Relaxed structures: Cs2CdGeTe4

In Cs2CdGeTe4, every Cs atom was replaced by K or Rb. Each began in the structure of Cs2CdGeTe4, and the atoms and the lattice relaxed within its symmetry.

Cs2CdGeTe4 (I-42m), relaxed in PBEsol (GPAW):
{"group": "I-42m", "cell": {"a": 8.976, "c": 7.329}, "sites": [["Cd", "2a", 0, 0, 0], ["Cs", "4c", 0, 0.5, 0], ["Ge", "2b", 0, 0, 0.5], ["Te", "8i", 0.1595, 0.1595, 0.7265]]}

Cs2CdGeTe4 (I-42m), relaxed in r2SCAN (VASP):
{"group": "I-42m", "cell": {"a": 9.211, "c": 7.458}, "sites": [["Cd", "2a", 0, 0, 0], ["Cs", "4c", 0, 0.5, 0], ["Ge", "2b", 0, 0, 0.5], ["Te", "8i", 0.1555, 0.1555, 0.7234]]}

K2CdGeTe4 (I-42m), relaxed in PBEsol (GPAW):
{"group": "I-42m", "cell": {"a": 8.468, "c": 7.128}, "sites": [["Cd", "2a", 0, 0, 0], ["Ge", "2b", 0, 0, 0.5], ["K", "4c", 0, 0.5, 0], ["Te", "8i", 0.1723, 0.1723, 0.7263]]}

K2CdGeTe4 (I-42m), relaxed in r2SCAN (VASP):
{"group": "I-42m", "cell": {"a": 8.647, "c": 7.277}, "sites": [["Cd", "2a", 0, 0, 0], ["Ge", "2b", 0, 0, 0.5], ["K", "4c", 0, 0.5, 0], ["Te", "8i", 0.1682, 0.1682, 0.7231]]}

Rb2CdGeTe4 (I-42m), relaxed in PBEsol (GPAW):
{"group": "I-42m", "cell": {"a": 8.697, "c": 7.212}, "sites": [["Cd", "2a", 0, 0, 0], ["Ge", "2b", 0, 0, 0.5], ["Rb", "4c", 0, 0.5, 0], ["Te", "8i", 0.1665, 0.1665, 0.7264]]}

Rb2CdGeTe4 (I-42m), held on the lattice of Cs2CdGeTe4, relaxed in HSE06 (VASP):
{"group": "I-42m", "cell": {"a": 9.247, "c": 7.476}, "sites": [["Cd", "2a", 0, 0, 0], ["Ge", "2b", 0, 0, 0.5], ["Rb", "4c", 0, 0.5, 0], ["Te", "8i", 0.155, 0.155, 0.721]]}

Rb2CdGeTe4 (I-42m), held on the lattice of Cs2CdGeTe4, relaxed in PBEsol (GPAW):
{"group": "I-42m", "cell": {"a": 8.976, "c": 7.329}, "sites": [["Cd", "2a", 0, 0, 0], ["Ge", "2b", 0, 0, 0.5], ["Rb", "4c", 0, 0.5, 0], ["Te", "8i", 0.1607, 0.1607, 0.7251]]}

Rb2CdGeTe4 (I-42m), held on the lattice of Cs2CdGeTe4, relaxed in r2SCAN (VASP):
{"group": "I-42m", "cell": {"a": 9.212, "c": 7.458}, "sites": [["Cd", "2a", 0, 0, 0], ["Ge", "2b", 0, 0, 0.5], ["Rb", "4c", 0, 0.5, 0], ["Te", "8i", 0.1568, 0.1568, 0.722]]}
